Relaxed point defects in Zn3TeS2 (Cc)

Each is one defect in a periodic cell, named by the atoms that it adds and removes. Nearby atoms may have rearranged, and its site needn't be the most stable one. Unless it was free, the lattice is the bulk crystal's, which may come from another functional.

One interstitial Ca atom (CaS16Te8Zn24, charge +2), relaxed in r2SCAN:
49
Lattice="-5.7241 5.9734 6.4965 -5.7241 -5.9734 6.4965 8.0595 5.9734 6.4905" pbc="T T T"
Zn -1.072 -0.936 3.248
Zn -0.746 2.8 3.249
S -2.054 1.015 4.031
S 1.393 2.942 4.2
Zn -2.239 0.936 6.307
Zn -5.646 -4.95 6.524
Zn 1.46 3.194 6.563
Zn -5.414 -1.139 6.73
Zn -2.001 4.814 6.736
Zn 4.854 4.836 6.722
S -3.359 2.901 7.186
S 7.106 5.033 7.339
S -3.189 -0.933 7.429
Te 0.248 1.014 7.359
S 3.654 2.969 7.399
S 0.219 4.987 7.4
Zn -4.919 2.741 9.045
Ca -2.205 1.655 9.363
Zn 0.243 8.783 9.701
Zn -3.428 -1.149 9.804
Zn 3.788 2.894 9.759
Zn 0.187 5.081 9.769
Zn -3.094 7.094 9.924
Zn 3.763 7.218 9.875
Zn 0.622 1.238 10.024
Zn -6.851 1.085 10.075
S 2.456 9.053 10.482
Te -7.838 -1.166 10.644
Te -0.883 -0.972 10.618
S -4.52 0.869 10.612
Te -4.294 4.795 10.551
Te 2.629 5.032 10.649
S 2.747 0.99 10.658
S -7.809 3.111 10.652
S -0.898 6.978 10.655
S -0.547 3.126 10.761
Zn 2.466 9.237 12.755
Zn -4.543 0.979 13.028
Zn -7.722 3.195 13.013
Zn -1.138 7.017 12.998
Zn -0.728 3.21 13.072
Zn -4.266 4.7 13.17
Te -2.055 1.094 13.805
S -2.043 5.018 13.832
Te -8.914 1.051 13.865
S -5.544 2.911 13.856
S 1.46 2.961 13.911
Te 1.393 7.086 13.903
Zn -2.195 4.988 16.171

One interstitial Ca atom (CaS16Te8Zn24), relaxed in r2SCAN:
49
Lattice="-5.7241 5.9734 6.4965 -5.7241 -5.9734 6.4965 8.0595 5.9734 6.4905" pbc="T T T"
Zn -1.152 -1.086 3.161
Zn -0.891 2.762 3.31
S -2.092 0.886 4.006
S 1.276 2.975 4.199
Zn -2.331 0.857 6.297
Zn 1.477 3.1 6.549
Zn -5.473 -1.237 6.725
Zn -1.974 4.634 6.739
Zn 4.798 4.741 6.718
S -3.439 2.772 6.918
S 0.347 4.943 7.293
S -3.249 -1.025 7.413
Te 0.123 1.014 7.427
S 3.64 2.838 7.405
Zn -2.297 4.872 9.153
Ca -2.572 2.078 9.381
Zn 0.128 4.881 9.699
Zn 0.171 8.705 9.698
Zn -3.52 -1.096 9.802
Zn 3.727 2.77 9.768
Zn -6.719 1.121 9.935
Zn 3.713 7.143 9.924
Zn -3.314 7.125 10.001
Zn 0.425 1.1 10.072
S 2.374 8.962 10.493
Te -7.863 -1.103 10.638
Te -1 -1.071 10.616
S -7.871 3.007 10.634
Te 2.565 4.926 10.632
S -1.01 6.908 10.648
S -4.552 0.818 10.651
S 2.608 0.899 10.655
Te -4.477 4.776 10.669
S -0.55 2.985 10.934
Zn 2.422 9.033 12.824
Zn -4.523 0.935 12.958
Zn 2.31 0.909 13.01
Zn -7.766 3.136 13.003
Zn -1.149 6.864 13.004
Zn -0.76 3.131 13.208
Zn -4.368 4.73 13.259
Te -9.01 1.018 13.847
Te 1.303 6.928 13.843
S 1.326 10.87 13.799
Te -2.082 1.012 13.856
S -5.587 2.842 13.855
S -2.132 4.925 13.892
S 1.439 2.859 13.965
Zn -2.233 4.899 16.243

One interstitial Ca atom (CaS16Te8Zn24, charge +1, atomic moments summing to 0.6 μB), relaxed in r2SCAN:
49
Lattice="-5.7241 5.9734 6.4965 -5.7241 -5.9734 6.4965 8.0595 5.9734 6.4905" pbc="T T T"
Zn -1.155 -1.084 3.162
Zn -0.9 2.748 3.264
S -2.084 0.892 4.024
S 1.245 2.968 4.222
Zn -2.301 0.886 6.32
Zn -5.588 3.093 6.362
Zn 1.44 3.085 6.584
Zn -1.977 4.682 6.592
Zn -5.474 -1.233 6.739
Zn 4.798 4.736 6.719
S -3.369 2.84 7.001
S -3.25 -1.014 7.426
Te 0.139 0.974 7.409
S 3.625 2.84 7.394
S 0.249 4.91 7.386
Zn -2.291 4.921 9.146
Ca -2.639 1.941 9.435
Zn 0.192 8.726 9.694
Zn -3.514 -1.135 9.813
Zn 3.738 2.759 9.757
Zn 0.242 4.959 9.774
Zn -6.73 1.137 9.926
Zn 3.729 7.162 9.908
Zn 0.414 1.132 10.032
Zn -3.338 7.131 10.037
Te -7.884 -1.103 10.545
S 2.384 8.958 10.521
Te -0.993 -1.057 10.618
S -7.867 3.014 10.65
Te -4.433 4.715 10.643
Te 2.635 4.93 10.649
S -1.009 6.894 10.615
S -4.608 0.734 10.714
S 2.587 0.914 10.653
S -0.621 3.056 10.831
Zn -4.563 0.899 13.015
Zn 2.312 0.894 13.004
Zn -7.75 3.148 13.014
Zn -1.139 6.87 13.001
Zn -0.778 3.128 13.147
Zn -4.329 4.706 13.255
Te -2.095 1.004 13.84
Te 1.323 6.951 13.837
S 1.325 10.877 13.809
Te -8.991 0.993 13.871
S -5.577 2.841 13.855
S 1.423 2.851 13.916
S -2.112 4.925 13.879
Zn -2.289 4.902 16.232
